Relaxed structures: In0.75Al0.25As0.5P0.5/In0.75Al0.25As on InP(001)

Each layer is strained to the substrate's lattice, and an alloy is one quasirandom cell.

A superlattice of the two layers (Al11As36In37P12), relaxed in r2SCAN:
96
Lattice="8.3226 0 0 0 8.3226 0 0 0 35.8017" pbc="T T T"
Al 4.186 0.014 0.776
In 8.295 0.021 0.765
In 4.216 4.139 0.803
In 8.255 4.124 0.846
As 2.184 0.009 2.184
As 6.134 0.111 2.284
As 2.093 4.156 2.291
P 6.216 4.046 2.371
In 6.217 6.213 3.719
In 2.138 2.057 3.808
Al 6.198 2.115 3.767
In 2.113 6.271 3.783
P 8.213 2.085 5.055
P 8.308 6.239 5.145
P 4.284 2.095 5.257
As 4.187 6.233 5.373
In 8.255 0.022 6.538
Al 4.232 0.076 6.584
Al 4.184 4.089 6.636
In 8.308 4.14 6.579
As 2.171 0.03 7.924
P 6.146 0.02 7.959
P 2.184 4.131 7.951
P 6.143 4.144 7.98
In 6.181 6.256 9.411
In 2.09 2.11 9.5
In 6.223 2.069 9.457
In 2.146 6.213 9.451
P 8.302 2.084 10.901
As 8.301 6.234 10.926
As 4.174 1.995 11.072
As 4.192 6.331 11.101
In 8.296 0.06 12.435
In 8.243 4.096 12.437
Al 4.187 0.022 12.512
In 4.233 4.145 12.55
As 2.165 0.023 13.891
As 2.042 4.155 13.937
As 6.155 0.122 13.992
P 6.276 4.047 14.055
In 6.268 6.213 15.407
In 2.054 6.255 15.448
In 2.102 2.088 15.494
Al 6.23 2.131 15.468
P 8.215 2.073 16.812
P 4.276 2.193 16.882
P 8.311 6.258 16.904
As 4.173 6.139 16.964
In 8.291 0.027 18.34
In 4.191 0.064 18.317
Al 4.183 4.099 18.325
In 8.307 4.142 18.323
As 2.194 4.138 19.769
As 6.131 4.151 19.801
As 2.097 0.012 19.856
As 6.225 0.005 19.912
In 2.139 2.098 21.405
In 6.186 2.108 21.422
In 2.152 6.216 21.393
In 6.179 6.21 21.409
As 0.004 2.09 22.879
As 8.321 6.232 22.883
As 4.159 2.08 23.078
As 4.174 6.238 23.099
Al 4.177 0.014 24.442
In 8.299 0.009 24.441
Al 4.177 4.145 24.434
In 8.3 4.152 24.44
As 2.182 4.16 25.829
As 6.125 0.098 25.948
As 6.133 4.061 25.92
As 2.188 8.321 25.859
In 2.134 2.097 27.411
Al 6.185 2.098 27.407
In 2.142 6.222 27.406
In 6.185 6.225 27.402
As 8.223 2.093 28.79
As 0.003 6.232 28.881
As 4.262 2.181 28.954
As 4.163 6.14 29.045
In 4.169 0.019 30.446
In 8.313 0.023 30.391
In 8.307 4.14 30.436
Al 4.176 4.142 30.45
As 2.187 4.149 31.896
As 6.134 4.16 31.919
As 2.064 0.002 31.973
As 6.258 8.316 31.977
In 2.117 2.094 33.515
In 6.207 2.084 33.503
In 2.112 6.22 33.531
In 6.217 6.23 33.518
As 8.316 2.109 35.013
As 4.169 1.984 35.124
As 8.309 6.201 35.065
As 4.183 6.329 35.155
